Relaxed structures: Fm-3m Cu(110) on P63/mmc YCuO2(10-10)

9 cells of Cu(110) on 2 of YCuO2(10-10), with [001] along [1-210]; the film is strained by −0.1% and −1.4% in the plane and +1.0% along its normal. The learned potential PET-MAD placed the film on the substrate, for up to three pairs of terminations. DFT then relaxed up to 6 Å on each side of the interface, with the rest of the substrate held and the rest of the film rigid, and the same atoms of each slab alone.

The slab of P63/mmc YCuO2(10-10) alone (24 Cu, 48 O and 24 Y atoms), relaxed in r2SCAN+rVV10:
96
Lattice="3.5188 0 0 0 22.6943 0 0 0 30.24" pbc="T T F"
O 0.004 1.032 6.598
Cu 0.005 2.835 6.632
O 3.514 4.636 6.602
O 0.004 12.379 6.598
Cu 0.005 14.182 6.632
O 3.514 15.984 6.602
Y 1.762 0.182 7.525
Y 1.755 5.492 7.526
Y 1.762 11.529 7.525
Y 1.755 16.839 7.526
O 3.517 6.703 8.498
O 0.005 10.316 8.498
O 3.517 18.05 8.498
O 0.005 21.663 8.498
Cu 0.002 8.51 8.59
Cu 0.002 19.857 8.59
O 1.761 1.027 9.56
Cu 1.76 2.837 9.55
O 1.759 4.646 9.561
O 1.761 12.375 9.56
Cu 1.76 14.184 9.55
O 1.759 15.994 9.561
Y 3.518 5.713 10.546
Y 0.001 11.309 10.545
Y 3.518 17.061 10.546
Y 0.001 22.656 10.545
O 1.759 6.698 11.565
Cu 1.759 8.51 11.565
O 1.759 10.323 11.565
O 1.759 18.045 11.565
Cu 1.759 19.858 11.565
O 1.759 21.67 11.565
O 0 1.024 12.581
Cu 0 2.837 12.581
O 0 4.649 12.581
O 0 12.371 12.581
Cu 0 14.184 12.581
O 0 15.997 12.581
Y 1.759 0 13.596
Y 1.759 5.674 13.596
Y 1.759 11.347 13.596
Y 1.759 17.021 13.596
O 0 6.698 14.612
Cu 0 8.51 14.612
O 0 10.323 14.612
O 0 18.045 14.612
Cu 0 19.858 14.612
O 0 21.67 14.612
O 1.759 1.024 15.628
Cu 1.759 2.837 15.628
O 1.759 4.649 15.628
O 1.759 12.371 15.628
Cu 1.759 14.184 15.628
O 1.759 15.997 15.628
Y 0 0 16.644
Y 0 5.674 16.644
Y 0 11.347 16.644
Y 0 17.021 16.644
O 1.759 6.698 17.66
Cu 1.759 8.51 17.66
O 1.759 10.323 17.66
O 1.759 18.045 17.66
Cu 1.759 19.858 17.66
O 1.759 21.67 17.66
O 0 1.036 18.663
Cu 0 2.836 18.67
O 0 4.637 18.662
O 0 12.383 18.663
Cu 0 14.183 18.67
O 0 15.984 18.662
Y 1.759 0.051 19.688
Y 1.759 5.622 19.687
Y 1.759 11.397 19.688
Y 1.759 16.969 19.687
O 3.518 6.7 20.666
Cu 0 8.509 20.67
O 0 10.319 20.665
O 0 18.047 20.665
Cu 0 19.857 20.669
O 0 21.666 20.665
O 1.759 1.031 21.739
Cu 1.759 2.835 21.66
O 1.759 4.639 21.738
O 1.759 12.379 21.739
Cu 1.759 14.183 21.66
O 1.759 15.987 21.738
Y 3.518 5.871 22.701
Y 0 11.147 22.701
Y 3.518 17.218 22.701
Y 0 22.494 22.701
O 1.759 6.707 23.633
Cu 1.759 8.508 23.596
O 1.759 10.309 23.632
O 1.759 18.054 23.633
Cu 1.759 19.855 23.597
O 1.76 21.655 23.632
